Relaxed surfaces of Cd4BeS5 (I-4)

Miller indices refer to the conventional cell with roughly a = 9.0 Å, c = 5.7 Å. A slab's termination, or an adsorbate's site, needn't be the most stable one. Unless it was free, the lattice is the bulk crystal's, which may come from another functional.

A (210) slab (6 Be, 24 Cd and 30 S atoms), relaxed in r2SCAN+rVV10:
60
Lattice="5.6675 0 0 0 19.8599 0 0 0 24.7855" pbc="T T F"
S 4.256 0.025 7.1
S 4.335 15.804 7.101
S 4.001 8.187 7.286
S 4.099 11.527 7.373
S 4.573 4.068 7.53
Cd 3.145 2.087 7.846
Cd 3.163 13.761 7.785
Cd 3.12 17.823 7.798
Cd 3.11 5.994 7.953
Be 3.12 9.868 7.979
Cd 5.616 7.939 9.194
Cd 5.56 0.021 9.253
Be 5.618 3.99 9.327
S 1.592 9.856 9.333
Cd 5.55 15.946 9.309
S 1.166 2.22 9.366
Cd 5.603 11.767 9.36
S 1.315 13.871 9.444
S 1.166 5.734 9.492
S 1.465 17.913 9.649
S 4.388 3.927 11.112
S 3.946 16.11 11.309
S 3.975 19.612 11.288
Cd 2.759 1.986 11.35
S 4.217 7.942 11.356
Be 2.735 17.868 11.384
Cd 2.775 5.872 11.474
Cd 2.779 10.006 11.597
S 4.4 11.953 11.637
Cd 2.736 13.876 11.556
S 1.566 17.837 13.149
Cd 5.57 15.914 13.23
Cd 5.613 19.784 13.188
Cd 5.609 4.058 13.312
S 1.383 1.988 13.429
Cd 5.592 7.944 13.435
Be 5.568 11.922 13.402
S 1.141 10.178 13.497
S 1.112 13.68 13.476
S 1.555 6.003 13.673
S 4.299 11.877 15.136
S 4 4.196 15.293
S 4.148 15.918 15.341
S 4 7.71 15.42
Cd 2.769 18.023 15.425
S 4.426 0.074 15.452
Be 2.784 5.94 15.458
Cd 2.727 9.909 15.532
Cd 2.716 13.844 15.477
Cd 2.782 1.991 15.592
Be 0.286 0.062 16.806
Cd 0.276 3.936 16.833
Cd 0.311 7.843 16.939
Cd 0.286 11.967 16.988
Cd 0.329 16.029 17.001
S 1.739 5.862 17.255
S 1.265 18.262 17.412
S 1.168 1.743 17.499
S 1.422 9.905 17.686
S 1.501 13.986 17.685

A (132) slab (6 Be, 24 Cd and 30 S atoms), relaxed in r2SCAN+rVV10 with the first 20 atoms held:
60
Lattice="6.89 0 0 -2.228 16.264 0 0 0 24.884" pbc="T T F"
S 4.723 3.88 11.18
S 2.279 0.784 11.422
Cd 2.258 3.303 11.375
Cd 0.104 9.733 11.371
S 2.376 10.856 11.426
Be 2.331 12.982 11.422
S 4.328 13.713 11.374
Cd 4.632 6.397 11.469
Cd 4.558 16.232 11.474
S 0.125 7.216 11.709
S 1.33 13.653 13.174
Cd 5.828 3.242 13.366
S 1.21 4.365 13.421
Be 1.165 6.491 13.417
S 3.162 7.222 13.369
S -1.114 10.557 13.417
Cd -1.136 13.076 13.37
Cd 3.393 9.741 13.468
Cd 1.239 16.17 13.464
S 5.85 0.725 13.704
S 2.417 0.619 7.11
S 4.622 13.703 7.202
S 0.139 7.569 7.331
S 1.982 10.356 7.276
S 4.845 3.833 7.572
Cd 5.018 6.263 7.818
Cd -2.031 16.077 7.791
Cd 2.564 2.951 7.867
Be 0.262 9.503 7.911
Cd 2.484 12.688 7.855
S -1.045 10.397 9.207
Cd 3.371 9.772 9.3
Cd -1.162 12.948 9.342
Cd 1.221 16.229 9.308
S 5.731 1.077 9.447
Be 5.719 3.219 9.366
S 0.845 3.966 9.363
Cd 1.051 6.5 9.433
S 3.437 7.27 9.448
S 1.233 13.728 9.747
S 0.139 7.19 15.133
S 1.996 0.74 15.389
S 4.599 4.078 15.427
Cd 4.577 6.609 15.422
S 4.647 14.132 15.376
Be 6.863 0.001 15.475
Cd 2.217 3.277 15.53
Cd 0.02 9.686 15.537
Cd 2.35 13.035 15.461
S 2.429 10.497 15.681
Be 3.769 9.573 16.916
Cd 6.146 3 17.043
Cd 1.568 6.389 17.017
Cd -0.952 12.78 17.031
Cd 1.446 16.025 16.954
S 5.98 0.566 17.28
S 3.627 7.648 17.51
S -1.379 10.406 17.501
S 1.246 13.679 17.638
S 1.336 4.066 17.772

A (310) slab (8 Be, 32 Cd and 40 S atoms), relaxed in r2SCAN+rVV10 with the first 30 atoms held:
80
Lattice="11.3351 0 0 2.8338 14.0431 0 0 0 25.6145" pbc="T T F"
Cd 5.667 12.349 10.744
Cd 11.335 12.349 10.744
S 6.878 10.163 11.2
S 12.545 10.163 11.2
Be 5.668 8.426 11.403
Be 11.335 8.426 11.403
S 6.878 6.689 11.606
S 12.545 6.689 11.606
Cd 5.667 4.503 12.062
Cd 11.335 4.503 12.062
Cd 5.668 0.659 12.517
Cd 11.335 0.659 12.517
S 1.624 2.605 12.475
S 7.291 2.605 12.475
S 4.251 12.639 12.807
S 9.918 12.639 12.807
S 4.457 8.629 13.14
S 10.125 8.629 13.14
Cd 2.834 10.576 13.097
Cd 8.501 10.576 13.097
Cd 2.834 6.731 13.553
Cd 8.501 6.731 13.553
S 4.044 4.546 14.008
S 9.712 4.546 14.008
Be 2.834 2.809 14.212
Be 8.501 2.809 14.212
S 4.044 1.072 14.415
S 9.712 1.072 14.415
Cd 5.667 12.929 14.87
Cd 11.335 12.929 14.87
S 12.616 10.158 6.894
S 7.309 5.789 7.447
S 1.611 5.848 7.457
Cd 11.885 8.069 7.677
S 7.056 1.57 8.266
S 1.379 1.674 8.267
Cd 5.681 7.238 8.299
Cd 6.108 3.792 8.379
Cd 11.75 3.921 8.361
S 4.205 12.377 8.736
S 9.795 12.351 8.716
Cd 2.525 10.546 8.92
Be 6.027 0.042 9.102
Be 0.443 0.066 9.056
Cd 2.735 6.371 9.633
S 10.144 8.21 9.639
Cd 8.838 10.333 9.64
Cd 8.55 6.281 9.68
S 4.288 8.443 9.743
S 9.889 4.189 9.998
S 4.249 4.308 9.96
Cd 2.833 2.205 10.233
S 10.162 0.192 10.336
Cd 8.511 2.093 10.258
S 4.454 0.249 10.373
S 7.304 11.024 15.241
S 12.978 11.006 15.279
Cd 5.651 9.114 15.364
Cd 11.359 9.059 15.377
S 7.057 7.035 15.614
S 1.412 6.939 15.655
S 1.449 2.799 15.868
Cd 5.716 4.943 15.938
Cd 6.004 0.878 15.978
S 7.307 3.011 15.974
Cd 11.238 4.877 15.981
Be 8.885 11.171 16.518
Be 3.25 11.196 16.553
Cd 11.015 0.721 16.697
S 4.182 12.923 16.864
S 9.814 12.911 16.909
Cd 8.922 7.338 17.244
Cd 3.269 7.418 17.247
Cd 2.849 3.974 17.327
S 9.862 9.6 17.321
S 4.238 9.627 17.375
Cd 9.041 3.19 17.934
S 4.479 5.421 18.174
S 10.109 5.41 18.153
S 9.807 1.12 18.74

A (310) slab (8 Be, 32 Cd and 40 S atoms), relaxed in r2SCAN+rVV10:
80
Lattice="5.6675 0 0 0 28.0862 0 0 0 25.6145" pbc="T T F"
S 4.058 24.109 6.896
S 4.418 19.831 7.422
S 1.559 5.986 7.509
Cd 3.277 22.017 7.715
S 1.277 1.643 8.038
Cd 0.389 3.862 8.254
Cd 5.578 7.359 8.444
S 4.18 15.672 8.361
Cd 3.229 17.978 8.431
S 1.249 26.436 8.493
Cd 0.003 24.212 8.693
S 4.158 12.369 8.776
Be 0.311 0.028 8.889
Be 3.211 14.153 9.189
Cd 5.645 20.356 9.555
S 1.55 22.313 9.597
S 4.144 4.261 9.845
Cd 2.647 6.273 9.848
Cd 2.851 10.709 9.854
Cd 2.8 2.043 9.985
S 4.119 8.396 9.974
S 1.384 18.27 10.052
S 4.396 0.156 10.18
Cd 0.021 16.205 10.302
Cd 2.802 26.112 10.343
S 1.692 14.245 10.545
Cd 5.585 12.511 10.899
S 4.094 24.111 10.967
Be 2.801 22.447 11.304
S 1.057 10.188 11.415
S 4.021 20.701 11.536
S 0.987 6.671 11.713
Be 5.5 8.462 11.657
Cd 5.49 4.389 11.998
S 1.53 2.566 12.212
Cd 2.806 18.555 12.153
Cd 5.617 0.503 12.324
S 4.485 16.656 12.509
S 1.463 26.642 12.589
Cd 2.851 14.782 12.815
Cd 0.017 24.539 12.799
S 4.297 12.678 13.025
S 1.651 22.665 13.105
Cd 2.784 10.731 13.291
S 4.363 8.669 13.402
Cd 5.64 20.766 13.462
Cd 2.656 6.846 13.617
S 3.821 4.564 13.902
Be 2.666 2.772 13.957
S 1.187 18.619 14.078
S 3.89 1.046 14.2
Be 5.634 16.874 14.311
S 1.26 15.21 14.648
Cd 2.751 26.81 14.716
S 4.525 25.076 15.07
Cd 5.635 13.208 15.272
Cd 2.855 23.116 15.312
S 1.562 11.079 15.435
S 1.285 2.839 15.64
Cd 5.633 9.191 15.629
S 4.218 21.051 15.563
Cd 0.017 0.525 15.761
Cd 5.48 4.961 15.766
S 1.31 6.973 15.77
S 4.384 17.007 16.017
Cd 2.812 18.965 16.06
Be 0.377 25.167 16.426
Be 3.145 11.207 16.726
S 1.324 26.951 16.839
Cd 2.837 15.108 16.921
S 4.082 12.884 17.122
Cd 2.744 3.875 17.171
Cd 0.395 21.342 17.183
S 1.346 23.649 17.253
Cd 3.223 7.372 17.36
S 4.111 9.591 17.576
Cd 0.443 17.304 17.9
S 4.393 5.249 18.106
S 1.584 19.49 18.193
S 1.224 15.212 18.719

A (110) slab (4 Be, 16 Cd and 20 S atoms), relaxed in r2SCAN+rVV10 with the first 14 atoms held:
40
Lattice="6.89 0 0 2.228 10.332 0 0 0 26.9405" pbc="T T F"
S 3.445 0 11.495
S 1.114 5.166 11.495
Cd 4.663 2.104 12.158
Cd 2.332 7.27 12.158
S 6.935 1.348 12.991
S 4.604 6.514 12.991
Cd 1.092 3.602 13.47
Cd 5.651 8.768 13.47
S 3.558 3.387 14.04
S 8.117 8.553 14.04
Be 0 0 14.635
Be 4.559 5.166 14.635
S 6.556 4.739 15.23
S 4.225 9.905 15.23
S 2.316 6.173 7.528
S 4.921 0.668 7.667
Cd 2.743 1.404 8.14
Be 3.38 7.33 8.682
Be 5.659 2.157 8.791
S 5.393 7.182 8.779
S 0.787 2.299 9.135
Cd 2.162 4.6 9.294
Cd 6.802 9.07 9.478
S 4.555 3.407 9.952
S 2.352 8.626 10.004
Cd 5.641 5.69 10.749
Cd 1.057 0.401 10.935
Cd 3.482 1.558 15.77
Cd 7.927 6.767 15.893
S 5.881 0.897 16.26
S 3.501 6.081 16.282
Cd 6.741 3.205 17.232
Cd 4.576 8.245 17.163
S 2.349 2.849 17.66
S 6.788 7.489 18.012
Cd 8.199 9.457 18.003
Cd 4.184 4.672 18.194
Cd 1.808 0.944 18.907
S 3.381 9.074 19.339
S 5.757 3.444 19.457

A (110) slab (4 Be, 16 Cd and 20 S atoms), relaxed in r2SCAN+rVV10:
40
Lattice="5.6675 0 0 0 12.5605 0 0 0 26.9405" pbc="T T F"
S 4.616 8.167 7.277
S 1.273 1.615 7.704
Be 5.56 0.435 8.226
Cd 2.926 9.181 8.485
S 1.719 5.718 8.741
Cd 0.371 3.727 8.776
S 4.251 11.829 8.947
Cd 5.574 7.365 9.381
Cd 2.741 1.136 9.765
S 4.171 3.136 10.309
S 1.35 9.397 10.298
Cd 2.759 5.219 10.941
Cd 5.619 11.353 11.075
S 4.463 6.911 11.715
S 1.53 0.59 11.906
Cd 5.554 2.491 12.334
Cd 2.805 8.741 12.251
S 1.149 4.636 12.835
S 3.987 10.895 12.933
Be 5.613 6.299 13.389
Be 2.779 12.542 13.552
S 1.153 7.945 14.007
S 3.983 1.645 14.105
Cd 2.72 3.79 14.606
Cd 5.639 10.1 14.69
S 4.364 5.69 15.035
S 1.63 11.93 15.226
Cd 2.785 7.488 15.865
Cd 5.592 1.061 16
S 1.338 3.144 16.632
S 4.184 9.444 16.643
Cd 5.575 5.144 17.175
Cd 2.74 11.476 17.559
S 1.417 7.012 17.994
S 4.553 0.563 18.2
Cd 3.205 2.553 18.165
Cd 0.092 9.66 18.456
Be 2.726 5.845 18.714
S 4.107 4.666 19.237
S 1.783 10.674 19.663

A (132) slab (9 Be, 36 Cd and 45 S atoms), relaxed in r2SCAN+rVV10 with the first 30 atoms held:
90
Lattice="6.89 0 0 -2.228 16.264 0 0 0 30.8684" pbc="T T F"
S 1.33 13.653 13.174
Cd 5.828 3.242 13.366
S 1.21 4.365 13.421
Be 1.165 6.491 13.417
S 3.162 7.222 13.369
S -1.114 10.557 13.417
Cd -1.136 13.076 13.37
Cd 3.393 9.741 13.468
Cd 1.239 16.17 13.464
S 5.85 0.725 13.704
S 0.164 7.162 15.169
Be 0 0 15.412
S 1.997 0.731 15.364
S 4.61 4.066 15.412
Cd 4.589 6.585 15.365
Cd 2.435 13.015 15.361
S 4.707 14.138 15.416
Cd 2.227 3.25 15.463
Cd 0.073 9.679 15.459
S 2.456 10.498 15.699
S 5.889 0.671 17.164
Cd 3.423 0.094 17.36
Cd 1.269 6.523 17.356
S 3.541 7.647 17.411
Be 3.496 9.773 17.407
S -1.397 10.503 17.358
S 1.217 13.839 17.407
Cd 5.798 3.188 17.453
Cd -1.166 13.022 17.458
S 1.291 4.006 17.694
S 2.442 0.599 7.107
S 4.632 13.687 7.182
S 0.166 7.547 7.329
S 2.005 10.338 7.265
S 4.891 3.805 7.553
Cd 5.056 6.231 7.838
Cd -2.004 16.056 7.791
Cd 2.611 2.929 7.87
Be 0.293 9.48 7.912
Cd 2.503 12.667 7.862
S -1.013 10.371 9.209
Be 5.766 3.191 9.345
Cd 3.41 9.728 9.266
Cd -1.137 12.921 9.305
Cd 1.243 16.22 9.307
S 0.888 3.942 9.365
Cd 1.099 6.474 9.415
S 5.762 1.051 9.454
S 3.486 7.234 9.478
S 1.244 13.717 9.742
S 4.763 3.862 11.15
S 4.342 13.686 11.334
S 2.289 0.78 11.414
Cd 2.288 3.305 11.405
Cd 0.121 9.741 11.399
S 2.407 10.834 11.382
Be 2.328 12.971 11.428
Cd 4.67 6.372 11.533
Cd 4.569 16.205 11.503
S 0.16 7.21 11.686
S 2.517 10.432 19.201
Cd 0.108 0.037 19.34
Cd 0.048 9.843 19.311
S 2.397 1.138 19.428
Be 2.346 3.273 19.383
S 4.355 3.987 19.377
Cd 4.587 6.511 19.405
S 0.087 7.325 19.438
Cd 2.423 12.962 19.419
S 4.812 13.781 19.705
S 1.334 3.968 21.118
S -1.041 10.904 21.343
S 5.791 0.853 21.422
Cd 5.78 3.384 21.43
S 0.965 13.775 21.372
Cd 3.411 0.044 21.532
Cd 3.561 9.802 21.477
Be -1.056 13.034 21.466
Cd 1.231 6.457 21.557
S 3.64 7.263 21.643
Be 4.966 6.35 22.898
Cd 2.649 12.787 22.925
Cd 2.764 3.16 22.999
Cd 0.248 9.559 23.002
Cd -1.773 16.026 23.021
S 4.95 13.595 23.27
S 4.814 4.429 23.505
S -0.19 7.191 23.498
S 2.441 10.451 23.638
S 2.523 0.842 23.765

A (210) slab (9 Be, 36 Cd and 45 S atoms), relaxed in r2SCAN+rVV10 with the first 30 atoms held:
90
Lattice="5.6675 0 0 0 19.8599 0 0 0 30.7435" pbc="T T F"
S 1.624 17.83 13.148
S 1.21 10.168 13.341
Cd 0 15.892 13.288
S 1.417 1.986 13.386
Cd 0 4.069 13.39
Be 0 11.916 13.386
S 1.21 13.664 13.43
Cd 0 19.762 13.381
Cd 0 7.94 13.483
S 1.624 6.002 13.624
S 4.457 11.872 15.134
S 4.044 4.21 15.327
Cd 2.834 9.934 15.274
Be 2.834 5.958 15.372
S 4.044 7.706 15.416
Cd 2.834 13.804 15.367
S 4.251 15.888 15.372
Cd 2.834 17.971 15.376
Cd 2.834 1.982 15.469
S 4.457 0.044 15.61
S 1.624 5.914 17.12
Cd 0 3.976 17.26
S 1.21 18.112 17.313
Be 0 0 17.358
S 1.21 1.748 17.402
Cd 0 7.846 17.353
S 1.417 9.93 17.358
Cd 0 12.013 17.362
Cd 0 15.883 17.455
S 1.624 13.946 17.596
S 4.439 15.817 7.118
S 4.374 0.021 7.16
S 4.108 8.178 7.259
S 4.204 11.533 7.339
S 4.656 4.06 7.547
Cd 3.262 13.762 7.757
Cd 3.212 17.825 7.821
Cd 3.231 2.079 7.859
Cd 3.195 5.996 7.933
Be 3.223 9.867 7.922
Cd 0.032 7.933 9.19
S 1.676 9.856 9.249
Cd 5.638 0.02 9.343
Be 0.033 3.983 9.347
Cd 0.027 11.777 9.342
Cd 5.641 15.96 9.337
S 1.253 2.217 9.375
S 1.407 13.881 9.409
S 1.252 5.729 9.473
S 1.567 17.921 9.677
S 4.486 3.919 11.144
Cd 2.857 1.975 11.341
S 4.049 16.121 11.346
Cd 2.871 5.862 11.435
S 4.318 7.928 11.359
Be 2.833 17.878 11.406
S 4.081 19.611 11.392
Cd 2.893 10.002 11.478
Cd 2.833 13.892 11.508
S 4.484 11.965 11.613
S 4.484 19.81 19.13
Cd 2.833 17.884 19.235
Cd 2.893 1.914 19.265
Cd 2.871 6.054 19.308
Be 2.833 13.898 19.337
S 4.318 3.988 19.385
Cd 2.857 9.941 19.402
S 4.081 12.165 19.352
S 4.049 15.655 19.398
S 4.486 7.997 19.599
S 1.567 13.855 21.066
S 1.252 6.187 21.271
S 1.407 17.895 21.335
Cd 0.027 0.139 21.401
Be 0.033 7.933 21.397
S 1.253 9.699 21.369
Cd 5.638 11.896 21.4
Cd 5.641 15.816 21.406
S 1.676 2.059 21.495
Cd 0.032 3.983 21.553
Be 3.223 2.049 22.821
Cd 3.195 5.92 22.811
Cd 3.231 9.837 22.885
Cd 3.212 13.951 22.922
Cd 3.262 18.013 22.986
S 4.656 7.856 23.197
S 4.204 0.383 23.405
S 4.108 3.738 23.485
S 4.374 11.895 23.584
S 4.439 15.959 23.625
